Relaxed structures from a DFT study of interstitial C near the interface of SiO2 on 4H-SiC(1-100)

They can include metastable forms and reference structures, such as a clean host or a free molecule. Learned potentials proposed many of the starting structures, and made any amorphous part.

A periodic cell (C81H4O69Si112, charge -2), relaxed in r2SCAN:
266
Lattice="12.3112 0 0 0 10.0772 0 -0.1149 0.7693 25.09" pbc="T T T"
C 4.621 7.161 0.149
Si 7.637 5.141 0.182
Si 4.543 5.247 0.165
C 7.776 7.044 0.203
C 1.504 7.153 0.229
H 3.051 9.993 0.165
Si 10.762 5.113 0.335
Si 1.491 5.262 0.305
C 10.758 7.005 0.363
C 6.09 4.544 1.037
Si -0.004 2.619 1.145
Si 3.04 2.748 1.105
Si 6.112 2.658 1.126
C 9.169 4.509 1.108
Si 3.07 7.728 1.132
Si 6.178 7.74 1.057
C 6.183 9.623 1.15
Si 9.2 2.664 1.21
C -0.002 4.505 1.156
C 3.047 4.643 1.166
Si 9.23 7.727 1.197
Si 12.294 7.729 1.181
C 3.058 9.595 1.188
C 9.208 9.621 1.167
C 12.247 9.607 1.18
Si 1.513 0.16 2.036
Si 4.606 0.168 2.019
C 1.54 2.052 2.005
C 4.565 2.066 1.98
C 7.651 2.052 2.045
Si 7.68 0.156 2.085
Si 10.737 0.154 2.091
C 10.756 2.05 2.054
C 6.162 7.08 2.846
Si 3.057 5.21 2.94
Si 6.125 5.179 2.871
Si 9.197 5.177 2.908
Si 12.291 5.166 2.94
C -0.013 7.067 2.932
C 3.066 7.099 2.91
C 9.222 7.074 2.939
Si 1.524 2.669 3.8
Si 4.584 2.667 3.786
Si 7.667 2.668 3.814
Si 10.754 2.669 3.825
C 1.515 4.558 3.813
C 4.598 4.559 3.784
C 7.666 4.556 3.778
C 10.739 4.557 3.812
Si 1.525 7.709 3.826
Si 4.615 7.712 3.789
Si 7.677 7.698 3.815
Si 10.76 7.697 3.838
C 1.51 9.597 3.806
C 4.608 9.6 3.792
C 7.684 9.586 3.832
C 10.749 9.587 3.839
Si -0.018 0.15 4.718
Si 9.216 0.147 4.73
C -0.019 2.048 4.688
C 3.05 2.036 4.666
C 6.132 2.036 4.657
C 9.214 2.045 4.696
Si 3.058 10.218 4.697
Si 6.138 10.22 4.706
Si 1.511 5.183 5.597
Si 4.599 5.181 5.575
Si 7.674 5.183 5.574
Si 10.746 5.191 5.613
C 1.518 7.076 5.597
C 4.608 7.078 5.566
C 7.68 7.074 5.582
C 10.756 7.081 5.604
Si 6.128 2.651 6.442
C 6.145 4.546 6.422
C 3.047 4.55 6.44
Si -0.023 2.675 6.475
Si 3.06 2.652 6.454
Si 9.217 2.674 6.483
C -0.027 4.563 6.499
C 9.208 4.562 6.49
Si -0.02 7.707 6.506
Si 3.064 7.687 6.495
Si 6.144 7.689 6.488
Si 9.215 7.707 6.495
C -0.022 9.597 6.483
C 3.045 9.568 6.462
C 6.152 9.569 6.464
C 9.224 9.597 6.489
C 4.6 1.953 7.232
C 7.678 2.05 7.324
C 1.503 2.05 7.33
Si 4.599 10.179 7.335
C 10.759 2.063 7.375
Si 1.518 10.229 7.374
Si 7.679 10.23 7.37
Si 10.761 10.241 7.388
Si 3.054 5.147 8.25
Si 6.134 5.148 8.218
Si -0.023 5.195 8.309
Si 9.201 5.199 8.299
C -0.031 7.087 8.285
C 3.066 7.058 8.278
C 6.148 7.056 8.257
C 9.218 7.088 8.266
C 4.601 4.393 8.911
Si 4.609 2.573 9.007
Si 1.513 2.662 9.123
Si 7.661 2.673 9.112
C 1.497 9.589 9.138
C 4.605 9.551 9.114
C 7.702 9.587 9.124
Si 10.761 2.698 9.178
C 1.521 4.567 9.205
C 7.645 4.576 9.17
C 10.742 4.592 9.217
Si 1.519 7.719 9.159
Si 4.624 7.665 9.184
Si 7.681 7.72 9.153
Si 10.737 7.734 9.181
C 10.766 9.622 9.159
C 3.043 1.951 9.828
C 6.156 1.978 9.883
C 9.208 2.068 9.993
Si 3.059 10.2 9.994
Si 6.152 10.23 9.977
Si 9.223 10.266 10.031
C -0.012 2.094 10.079
Si -0.014 10.269 10.072
C 4.614 4.046 10.387
Si 1.505 5.291 11.009
Si 7.63 5.289 10.958
Si 10.734 5.273 11.032
C 1.514 7.176 10.95
C 4.658 7.157 11.022
C 7.681 7.183 10.95
C 10.714 7.172 10.989
Si 3.228 2.949 11.403
Si 5.956 2.937 11.537
Si 4.665 5.354 11.532
Si 9.198 2.71 11.764
C 9.16 4.591 11.799
Si -0.034 7.807 11.813
Si 3.092 7.769 11.84
C 3.084 9.626 11.796
C 6.141 9.719 11.761
C 9.226 9.723 11.828
Si 0.017 2.788 11.898
Si 6.176 7.87 11.863
Si 9.178 7.854 11.871
C -0.009 9.668 11.88
C -0.049 4.692 11.971
C 2.906 4.768 12.052
C 6.335 4.743 12.193
C 1.664 2.154 12.538
C 4.531 2.209 12.56
C 7.569 2.193 12.559
Si 1.595 10.34 12.648
Si 4.603 10.41 12.62
Si 7.637 10.413 12.635
C 10.744 2.127 12.681
Si 10.765 10.342 12.762
O 8.924 4.855 13.245
O 3.177 7.078 13.349
O 12.185 7.152 13.32
O 6.375 7.564 13.503
O 8.965 7.586 13.509
H 10.663 2.531 13.699
Si 7.36 4.435 13.669
Si 2.843 5.489 13.677
Si 0.023 5.56 13.67
O 2.092 2.644 13.854
O 7.391 2.803 13.894
Si 3.724 2.913 14.043
H 4.638 9.938 14.025
O 1.716 9.829 14.204
O 7.64 9.792 14.166
Si 7.664 8.166 14.329
O 10.805 9.878 14.35
O 3.929 4.531 14.471
O 1.433 5.417 14.465
O 11.277 5.14 14.828
O 6.916 5.094 15.067
O 4.112 2.164 15.428
Si 1.754 9.083 15.623
O 2.779 7.822 15.758
O 7.662 7.879 15.935
O 0.238 8.579 15.934
Si 11.184 9.456 15.86
Si 11.223 4.718 16.374
Si 6.102 5.216 16.444
O 5.079 6.484 16.38
O 10.937 3.125 16.479
O 9.976 8.706 16.607
O 2.253 10.161 16.746
O 11.494 0.65 16.8
Si 4.119 2.917 16.846
Si 4.003 7.6 16.797
O 5.418 3.847 16.96
O 2.876 3.94 17.064
O 9.963 5.458 17.053
O 4.625 9.105 17.076
O 0.315 4.974 17.201
Si 8.523 8.399 17.234
Si 11.654 2.068 17.466
O 7.229 5.396 17.568
O 0.889 2.473 17.703
Si 3.571 10.223 17.689
Si 1.463 3.985 17.815
O 4.12 1.657 17.891
O 7.789 9.689 17.962
Si 8.724 5.598 18.079
O 3.304 7.148 18.2
O 8.707 7.221 18.376
O 11.01 2.157 18.945
O 8.92 4.412 19.202
O 3.196 9.649 19.171
O 1.785 4.366 19.357
Si 3.348 8.069 19.53
Si 8.025 10.235 19.497
O 9.598 9.83 19.632
O 7.891 1.816 19.787
O 4.818 7.83 20.154
Si 8.563 3.271 20.331
O 11.704 8.185 20.335
O 2.09 7.643 20.434
Si 11.274 2.178 20.54
O 7.027 9.34 20.477
Si 10.68 9.394 20.745
Si 1.203 4.359 20.858
O 0.193 3.105 21.017
Si 0.625 7.367 21.048
O 11.543 0.661 21.059
O 9.9 2.801 21.126
O 0.396 5.761 21.052
Si 6.123 8.086 21.062
O 6.944 6.686 21.214
O 7.761 4.179 21.447
O 2.443 4.149 21.918
O 9.686 8.969 21.939
Si 7.795 5.655 22.152
O 9.245 6.419 22.329
O 5.519 8.325 22.538
O 0.633 7.901 22.559
Si 9.39 7.879 23.062
O 2.954 8.936 23.107
Si 2.75 4.492 23.473
Si 1.423 8.771 23.646
Si 4.489 8.902 23.619
O 4.103 5.4 23.734
O 7.307 5.474 23.698
O 0.79 10.287 23.679
O 4.972 10.472 23.733
O 7.657 0.867 23.847
O 10.506 0.836 23.877
O 1.463 5.404 23.887
O 8.015 8.221 23.899
H 10.705 5.476 24.01
O 10.67 8.102 24.034
O 2.866 3.238 24.537
Si 11.994 1.008 24.559
Si 6.184 1.087 24.552
Si 9.082 1.172 24.593
O -0.087 2.629 24.747
O 5.976 2.697 24.729
O 9.095 2.795 24.793

A periodic cell (C81H4O69Si112, charge -2), relaxed in r2SCAN:
266
Lattice="12.3112 0 0 0 10.0772 0 -0.1149 0.7693 25.09" pbc="T T T"
C 4.611 7.176 0.137
Si 7.631 5.153 0.169
Si 4.537 5.261 0.151
C 7.768 7.058 0.185
C 1.496 7.17 0.217
H 3.04 10.013 0.156
Si 10.754 5.128 0.309
Si 1.483 5.277 0.287
C 10.75 7.021 0.343
C 6.083 4.559 1.019
Si 6.17 7.756 1.044
Si 12.297 2.635 1.137
Si 6.104 2.674 1.116
Si 3.032 2.763 1.096
C 9.166 4.525 1.087
C 12.299 4.519 1.129
C 3.039 4.659 1.146
Si 3.061 7.745 1.122
C 6.174 9.639 1.14
Si 9.192 2.681 1.204
Si 9.224 7.744 1.179
Si 12.284 7.745 1.168
C 3.048 9.612 1.179
C 9.2 9.638 1.159
C 12.237 9.623 1.173
Si 1.505 0.176 2.03
Si 4.597 0.184 2.012
C 1.531 2.067 1.997
C 4.556 2.082 1.971
C 7.642 2.07 2.039
Si 7.671 0.174 2.078
Si 10.728 0.171 2.087
C 10.748 2.066 2.052
C 6.156 7.097 2.829
Si 3.048 5.228 2.921
Si 6.119 5.196 2.853
Si 9.191 5.196 2.885
Si 12.276 5.182 2.91
C 3.057 7.117 2.895
C 9.219 7.093 2.917
C 12.286 7.084 2.914
C 7.665 4.577 3.748
Si 1.516 2.685 3.791
Si 4.576 2.69 3.778
Si 7.654 2.692 3.81
Si 10.743 2.688 3.825
C 1.495 4.573 3.773
C 4.59 4.579 3.761
C 10.731 4.575 3.79
Si 1.514 7.726 3.809
Si 4.608 7.728 3.776
Si 7.674 7.718 3.794
Si 10.751 7.714 3.826
C 1.502 9.614 3.8
C 4.601 9.617 3.782
C 7.674 9.608 3.825
C 10.739 9.605 3.838
Si 3.055 0.154 4.693
Si 6.125 0.173 4.701
Si 9.203 0.166 4.73
Si 12.286 0.165 4.716
C 3.044 2.046 4.659
C 6.118 2.062 4.658
C 9.2 2.065 4.702
C 12.286 2.064 4.692
Si 1.485 5.2 5.548
Si 7.667 5.206 5.544
C 4.604 7.1 5.548
C 7.683 7.099 5.549
Si 4.602 5.197 5.559
Si 10.734 5.208 5.588
C 1.507 7.095 5.573
C 10.748 7.1 5.593
Si 3.048 2.668 6.441
Si 6.117 2.694 6.445
C 3.003 4.551 6.355
C 6.162 4.573 6.386
Si -0.029 2.69 6.479
Si 9.198 2.695 6.491
C 9.204 4.582 6.464
C 12.268 4.579 6.475
Si -0.024 7.72 6.493
Si 3.063 7.705 6.481
Si 6.147 7.736 6.453
Si 9.202 7.723 6.485
C -0.028 9.612 6.487
C 3.044 9.589 6.463
C 6.137 9.613 6.454
C 9.21 9.616 6.495
C 4.584 1.986 7.272
C 1.502 2.058 7.349
C 7.655 2.065 7.349
C 10.749 2.074 7.383
Si 1.519 10.236 7.375
Si 4.592 10.176 7.382
Si 7.658 10.247 7.374
Si 10.751 10.251 7.389
Si 2.998 5.156 8.136
Si 6.119 5.22 8.234
C 3.037 7.047 8.23
C 6.198 7.12 8.172
Si 9.191 5.211 8.265
Si 12.265 5.213 8.278
C -0.035 7.105 8.279
C 9.211 7.109 8.265
C 4.532 4.398 8.713
Si 4.583 2.628 9.016
Si 1.503 2.684 9.133
Si 7.646 2.704 9.128
C 1.49 4.571 9.149
C 7.657 4.569 9.11
Si 1.542 7.717 9.139
Si 7.653 7.739 9.146
Si 10.749 2.703 9.18
C 10.727 4.595 9.192
Si 10.732 7.737 9.168
C 4.6 9.544 9.154
C 1.511 9.609 9.153
C 7.674 9.63 9.151
C 10.758 9.628 9.168
Si 4.657 7.297 9.298
C 4.886 5.432 9.713
C 3.054 2.029 9.936
C 6.1 2.086 9.997
C 9.195 2.069 10.015
Si 3.087 10.191 10.016
Si 6.103 10.246 10.013
Si 9.211 10.267 10.041
C -0.015 2.087 10.103
Si -0.015 10.259 10.075
Si 7.558 5.245 10.866
Si 1.524 5.253 10.922
C 1.534 7.142 10.937
Si 10.708 5.257 10.994
C 7.653 7.153 10.966
C 10.714 7.151 10.979
C 4.663 7.265 11.293
Si 4.713 5.39 11.427
Si 3.048 2.723 11.625
Si 6.072 2.708 11.769
Si 9.211 2.702 11.775
C 9.112 4.579 11.762
Si -0.027 7.76 11.798
C 3.046 9.621 11.841
C 6.167 9.739 11.82
C 9.229 9.69 11.838
Si -0.018 2.769 11.916
C 3.009 4.602 11.866
C -0.054 4.66 11.917
Si 3.062 7.764 11.906
Si 9.179 7.811 11.868
Si 6.199 7.888 11.945
C -0.02 9.629 11.885
C 6.263 4.551 12.084
C 4.511 2.118 12.639
C 1.6 2.082 12.66
C 7.637 2.131 12.67
C 10.734 2.094 12.706
Si 1.551 10.268 12.693
Si 4.589 10.305 12.68
Si 7.683 10.358 12.695
Si 10.762 10.297 12.775
O 8.805 4.925 13.182
O 12.225 7.102 13.309
O 3.03 6.949 13.361
O 9.038 7.573 13.524
Si 7.291 4.408 13.63
Si 2.857 5.336 13.554
Si 0.014 5.5 13.611
O 6.455 7.542 13.568
H 10.656 2.488 13.729
O 2.096 2.528 13.98
O 7.462 2.796 13.978
Si 3.734 2.812 14.146
H 4.62 9.838 14.087
O 1.688 9.771 14.242
O 7.708 9.756 14.227
O 1.438 5.184 14.309
O 3.935 4.444 14.42
Si 7.748 8.127 14.374
O 10.828 9.839 14.366
O 11.278 5.12 14.794
O 6.801 5.088 14.995
O 4.175 2.112 15.521
Si 1.757 9.046 15.669
O 2.798 7.8 15.776
Si 11.204 9.44 15.884
O 7.725 7.824 15.972
O 0.245 8.54 15.988
Si 11.264 4.716 16.35
Si 6.115 5.201 16.44
O 5.09 6.465 16.429
O 10.965 3.127 16.473
O 9.999 8.717 16.657
O 11.537 0.656 16.782
Si 4.009 7.579 16.83
O 2.269 10.145 16.768
Si 4.162 2.892 16.932
O 5.453 3.834 17.007
O 2.919 3.92 17.091
O 0.375 4.976 17.138
O 10.037 5.475 17.066
O 4.629 9.084 17.121
Si 8.551 8.38 17.276
Si 11.678 2.069 17.463
O 7.317 5.364 17.477
O 0.91 2.479 17.707
Si 3.573 10.2 17.734
Si 1.488 3.989 17.813
O 4.132 1.632 17.969
O 7.784 9.662 17.976
Si 8.776 5.58 18.071
O 3.287 7.125 18.22
O 8.731 7.194 18.409
O 11.023 2.149 18.935
O 8.941 4.388 19.184
O 3.171 9.621 19.203
O 1.777 4.39 19.353
Si 8.027 10.227 19.506
Si 3.34 8.041 19.554
O 9.605 9.83 19.62
O 7.893 1.809 19.784
O 4.823 7.817 20.147
Si 8.574 3.261 20.326
O 11.704 8.175 20.323
Si 11.285 2.168 20.533
O 2.091 7.602 20.457
O 7.027 9.337 20.484
Si 10.685 9.388 20.734
Si 1.199 4.362 20.858
O 11.557 0.65 21.044
O 0.204 3.096 21.003
O 9.91 2.787 21.118
O 0.373 5.752 21.062
Si 0.613 7.356 21.058
Si 6.121 8.082 21.066
O 6.939 6.681 21.206
O 7.775 4.182 21.43
O 2.444 4.156 21.908
O 9.681 8.976 21.921
Si 7.801 5.657 22.142
O 9.245 6.429 22.309
O 5.506 8.327 22.532
O 0.618 7.916 22.556
Si 9.383 7.888 23.048
O 2.944 8.952 23.092
Si 2.749 4.506 23.465
Si 1.415 8.789 23.64
Si 4.478 8.915 23.612
O 4.103 5.412 23.718
O 7.311 5.477 23.684
O 0.781 10.304 23.67
O 4.969 10.483 23.717
O 7.652 0.881 23.838
O 10.498 0.85 23.866
O 1.462 5.422 23.866
O 8.005 8.227 23.877
H 10.697 5.499 23.983
O 10.663 8.12 24.015
Si 6.177 1.101 24.543
O 2.858 3.251 24.527
Si 11.984 1.024 24.553
Si 9.075 1.187 24.587
O -0.099 2.644 24.738
O 5.969 2.711 24.718
O 9.089 2.81 24.787

A periodic cell (C81H4O69Si112, charge -1, net moment 1 μB), relaxed in r2SCAN:
266
Lattice="12.3112 0 0 0 10.0772 0 -0.1149 0.7693 25.09" pbc="T T T"
Si 4.534 5.259 0.147
C 4.609 7.173 0.137
Si 7.629 5.151 0.165
C 7.766 7.055 0.186
C 1.493 7.166 0.217
H 3.038 10.009 0.156
Si 10.751 5.125 0.309
Si 1.48 5.274 0.284
C 10.747 7.018 0.346
C 6.08 4.556 1.02
Si 6.168 7.754 1.039
Si 12.294 2.632 1.135
Si 6.101 2.672 1.113
Si 3.029 2.761 1.092
C 9.161 4.522 1.091
C 12.296 4.517 1.132
C 3.036 4.655 1.146
Si 3.059 7.742 1.116
C 6.172 9.636 1.14
Si 9.19 2.678 1.202
Si 9.22 7.741 1.179
Si 12.282 7.742 1.165
C 3.046 9.609 1.179
C 9.197 9.635 1.16
C 12.235 9.62 1.173
Si 1.502 0.173 2.025
Si 4.596 0.181 2.006
C 1.529 2.065 1.998
C 4.554 2.079 1.971
C 7.639 2.066 2.041
Si 7.669 0.17 2.075
Si 10.726 0.168 2.084
C 10.745 2.063 2.054
Si 6.116 5.194 2.845
C 6.154 7.094 2.83
Si 3.043 5.226 2.913
Si 9.189 5.192 2.882
Si 12.273 5.18 2.908
C 3.055 7.114 2.895
C 9.214 7.089 2.922
C 12.283 7.082 2.917
Si 1.512 2.682 3.787
Si 4.572 2.684 3.771
Si 7.654 2.685 3.806
Si 10.742 2.685 3.822
C 1.493 4.571 3.776
C 4.587 4.574 3.758
C 7.659 4.572 3.751
C 10.727 4.572 3.794
Si 1.512 7.725 3.805
Si 4.606 7.725 3.769
Si 7.67 7.715 3.793
Si 10.749 7.712 3.824
C 1.5 9.612 3.801
C 4.598 9.613 3.783
C 7.672 9.603 3.827
C 10.737 9.603 3.84
Si 3.052 0.152 4.686
Si 6.123 0.162 4.697
Si 9.202 0.162 4.727
Si 12.284 0.164 4.713
C 3.042 2.045 4.66
C 6.115 2.052 4.657
C 9.199 2.062 4.704
C 12.284 2.062 4.693
Si 1.479 5.2 5.543
Si 4.588 5.197 5.539
Si 7.673 5.203 5.534
C 4.601 7.096 5.55
Si 10.732 5.207 5.587
C 1.505 7.095 5.575
C 7.675 7.095 5.559
C 10.745 7.098 5.597
Si 3.043 2.662 6.435
Si 6.118 2.668 6.434
C 3.002 4.549 6.356
C 6.152 4.555 6.369
Si 9.201 2.69 6.488
Si 12.28 2.689 6.475
C 9.198 4.579 6.471
C 12.266 4.578 6.477
Si -0.027 7.722 6.491
Si 3.058 7.713 6.471
Si 6.139 7.729 6.459
Si 9.202 7.724 6.485
C -0.029 9.612 6.487
C 3.044 9.594 6.462
C 6.135 9.605 6.462
C 9.209 9.615 6.497
C 4.585 1.991 7.28
C 1.501 2.059 7.349
C 7.655 2.063 7.351
C 10.749 2.074 7.385
Si 1.515 10.238 7.372
Si 4.589 10.175 7.38
Si 7.661 10.243 7.375
Si 10.751 10.251 7.389
Si 2.986 5.182 8.113
Si 6.151 5.21 8.134
C 3.035 7.065 8.227
C 6.187 7.098 8.197
Si 9.192 5.218 8.266
Si 12.266 5.215 8.274
C -0.035 7.108 8.281
C 9.21 7.112 8.269
C 4.546 4.431 8.737
Si 4.585 2.621 9.024
Si 1.5 2.685 9.129
Si 7.647 2.701 9.13
C 1.503 4.575 9.143
C 7.631 4.583 9.116
Si 1.535 7.726 9.143
Si 10.751 2.704 9.179
C 10.726 4.596 9.195
Si 7.661 7.739 9.156
Si 10.734 7.742 9.173
C 4.599 9.533 9.157
C 1.511 9.616 9.154
C 7.673 9.628 9.153
C 10.758 9.632 9.171
Si 4.638 7.355 9.295
C 4.752 5.433 9.726
C 3.057 2.04 9.934
C 6.1 2.086 9.994
C 9.195 2.074 10.016
Si 3.084 10.195 10.02
Si 6.107 10.244 10.016
Si 9.214 10.268 10.044
C -0.012 2.093 10.104
Si -0.015 10.264 10.079
Si 1.529 5.26 10.925
Si 7.61 5.253 10.885
C 1.54 7.149 10.938
Si 10.725 5.262 10.998
C 7.663 7.156 10.971
C 10.719 7.155 10.983
C 4.668 7.27 11.291
Si 4.725 5.398 11.475
Si 3.054 2.726 11.63
Si 6.078 2.706 11.769
Si 9.221 2.698 11.781
C 9.136 4.576 11.77
Si -0.022 7.767 11.804
C 3.051 9.629 11.842
C 6.171 9.745 11.82
C 9.233 9.697 11.84
Si -0.011 2.773 11.918
C 3.019 4.61 11.867
C -0.041 4.665 11.916
Si 3.064 7.773 11.911
Si 9.188 7.82 11.878
C -0.015 9.634 11.887
Si 6.207 7.897 11.951
C 6.282 4.559 12.062
C 4.519 2.126 12.639
C 1.607 2.087 12.66
C 7.641 2.136 12.667
C 10.743 2.097 12.71
Si 1.554 10.273 12.702
Si 4.593 10.312 12.686
Si 7.688 10.361 12.7
Si 10.769 10.3 12.784
O 8.813 4.931 13.181
O 12.23 7.105 13.311
O 3.044 6.953 13.36
O 9.038 7.577 13.527
Si 7.297 4.419 13.633
Si 2.861 5.343 13.565
Si 0.016 5.505 13.619
O 6.458 7.546 13.566
H 10.663 2.492 13.732
O 2.104 2.541 13.975
O 7.451 2.806 13.967
H 4.625 9.844 14.09
Si 3.743 2.815 14.155
O 1.697 9.773 14.244
O 7.707 9.76 14.228
O 1.442 5.189 14.311
O 3.947 4.45 14.413
Si 7.749 8.131 14.384
O 10.83 9.837 14.366
O 11.279 5.115 14.79
O 6.79 5.099 14.984
O 4.185 2.113 15.521
Si 1.76 9.047 15.677
O 2.801 7.801 15.773
Si 11.206 9.438 15.89
O 7.723 7.826 15.975
O 0.246 8.539 15.982
Si 11.267 4.714 16.353
Si 6.115 5.206 16.442
O 5.09 6.467 16.425
O 10.968 3.125 16.469
O 9.996 8.717 16.652
O 11.543 0.657 16.776
Si 4.009 7.58 16.835
O 2.271 10.147 16.771
Si 4.166 2.892 16.938
O 5.457 3.836 17
O 2.921 3.918 17.082
O 0.382 4.975 17.129
O 10.041 5.477 17.063
O 4.629 9.086 17.12
Si 8.551 8.38 17.284
Si 11.68 2.069 17.463
O 7.328 5.364 17.462
O 0.912 2.479 17.704
Si 3.575 10.199 17.741
Si 1.492 3.988 17.811
O 4.135 1.631 17.97
O 7.782 9.662 17.976
Si 8.782 5.579 18.072
O 3.287 7.125 18.22
O 8.733 7.192 18.41
O 11.022 2.144 18.932
O 8.939 4.385 19.182
O 3.172 9.619 19.206
O 1.781 4.392 19.348
Si 8.025 10.227 19.509
Si 3.338 8.038 19.559
O 9.602 9.825 19.619
O 7.893 1.808 19.785
O 4.821 7.813 20.151
Si 8.575 3.259 20.326
O 11.7 8.17 20.323
Si 11.286 2.164 20.531
O 2.087 7.601 20.459
O 7.026 9.336 20.485
Si 10.684 9.385 20.734
Si 1.2 4.359 20.853
O 11.555 0.647 21.044
O 0.207 3.09 20.996
O 9.912 2.786 21.117
O 0.372 5.747 21.06
Si 0.609 7.351 21.056
Si 6.122 8.08 21.066
O 6.94 6.68 21.208
O 7.776 4.18 21.431
O 2.444 4.152 21.905
O 9.68 8.976 21.924
Si 7.8 5.654 22.141
O 9.245 6.426 22.317
O 5.508 8.324 22.534
O 0.612 7.908 22.557
Si 9.382 7.887 23.048
O 2.941 8.945 23.092
Si 2.747 4.5 23.46
Si 1.411 8.784 23.634
Si 4.476 8.912 23.607
O 4.099 5.407 23.719
O 7.308 5.472 23.685
O 0.78 10.3 23.671
O 4.963 10.481 23.72
O 7.648 0.878 23.838
O 10.495 0.847 23.868
O 1.459 5.414 23.867
O 8.005 8.229 23.882
H 10.692 5.49 23.985
O 10.66 8.118 24.02
Si 11.982 1.02 24.549
Si 6.174 1.098 24.539
O 2.857 3.247 24.528
Si 9.072 1.184 24.584
O -0.101 2.64 24.74
O 5.966 2.709 24.719
O 9.085 2.807 24.789
